Relaxed structures from a DFT study of gaseous SnCl4(SMe2); name: tetrachloro(dimethyl sulfide)tin

They can include metastable forms and fragments. An ion may have rearranged or come apart. Learned potentials proposed many of the starting structures.

The neutral form of SnCl4(SMe2) (2 C, 4 Cl, 6 H, 1 S and 1 Sn atoms, singlet), relaxed in ωB97X-D3(BJ):
14
pbc="F F F"
Sn -1.787 0.966 -0.153
Cl -3.827 1.969 0.293
Cl -0.732 2.838 -1.02
Cl -2.585 -0.706 -1.543
Cl -1.258 0.365 2.024
C 1.761 0.615 0.225
S 0.551 -0.156 -0.849
C 0.484 -1.808 -0.157
H 2.736 0.131 0.077
H 1.444 0.539 1.273
H 1.825 1.67 -0.069
H -0.29 -2.357 -0.71
H 1.456 -2.299 -0.3
H 0.222 -1.766 0.908

The cation of SnCl4(SMe2) (2 C, 4 Cl, 6 H, 1 S and 1 Sn atoms, charge +1, doublet), relaxed in ωB97X-D3(BJ):
14
pbc="F F F"
Sn -2.51 1.702 -0.545
Cl -3.649 2.736 1.098
Cl -1.777 -0.354 0.288
Cl -0.543 2.765 -1.008
Cl -3.694 1.305 -2.419
C 1.598 0.338 0.845
S 0.983 -0.392 -0.649
C 1.081 -2.129 -0.3
H 2.657 0.051 0.955
H 1.018 -0.029 1.705
H 1.505 1.427 0.745
H 0.588 -2.664 -1.122
H 2.147 -2.406 -0.256
H 0.597 -2.351 0.662

The anion of SnCl4(SMe2) (2 C, 4 Cl, 6 H, 1 S and 1 Sn atoms, charge -1, doublet), relaxed in ωB97X-D3(BJ):
14
pbc="F F F"
Sn -1.931 1.069 -0.328
Cl -4.053 2.107 0.2
Cl -0.51 3.139 -0.486
Cl -2.775 -1.163 -1.129
Cl -1.339 0.428 1.909
C 1.811 0.587 0.154
S 0.709 -0.217 -1.01
C 0.543 -1.82 -0.225
H 2.784 0.075 0.183
H 1.349 0.606 1.151
H 1.938 1.622 -0.19
H -0.171 -2.398 -0.826
H 1.515 -2.336 -0.19
H 0.129 -1.699 0.786

The neutral form of SnCl3(SMe2) (2 C, 3 Cl, 6 H, 1 S and 1 Sn atoms, doublet), relaxed in ωB97X-D3(BJ):
13
pbc="F F F"
Sn -0.959 -1.394 -1.535
Cl 1.403 -1.781 -1.407
Cl -2.276 -2.495 0.156
Cl -1.644 0.467 -2.908
C 0.169 -0.374 1.615
S -0.707 0.455 0.289
C 0.577 1.524 -0.362
H 1.071 -0.864 1.225
H 0.426 0.364 2.387
H -0.516 -1.125 2.03
H 1.458 0.93 -0.639
H 0.163 2.019 -1.25
H 0.833 2.275 0.399

The cation of SnCl3(SMe2) (2 C, 3 Cl, 6 H, 1 S and 1 Sn atoms, charge +1, singlet), relaxed in ωB97X-D3(BJ):
13
pbc="F F F"
Sn -0.443 -1.119 -1.572
Cl 1.782 -1.513 -1.448
Cl -1.718 -2.896 -1.034
Cl -1.058 0.077 -3.377
C -0.112 -0.497 1.663
S -0.833 0.444 0.308
C 0.418 1.691 -0.037
H 0.906 -0.825 1.413
H -0.108 0.154 2.548
H -0.769 -1.359 1.845
H 1.403 1.228 -0.183
H 0.1 2.23 -0.94
H 0.433 2.384 0.816

The anion of SnCl3(SMe2) (2 C, 3 Cl, 6 H, 1 S and 1 Sn atoms, charge -1, singlet), relaxed in ωB97X-D3(BJ):
13
pbc="F F F"
Sn -0.072 -2.277 -2.535
Cl 1.829 -1.785 -1.059
Cl -1.812 -1.895 -0.844
Cl -0.198 -0.044 -3.534
C 0.147 -0.131 1.996
S 0.026 1.621 1.602
C -0.091 1.504 -0.191
H -0.742 -0.673 1.643
H 1.034 -0.576 1.525
H 0.225 -0.22 3.09
H -0.975 0.927 -0.492
H -0.173 2.527 -0.585
H 0.801 1.023 -0.614
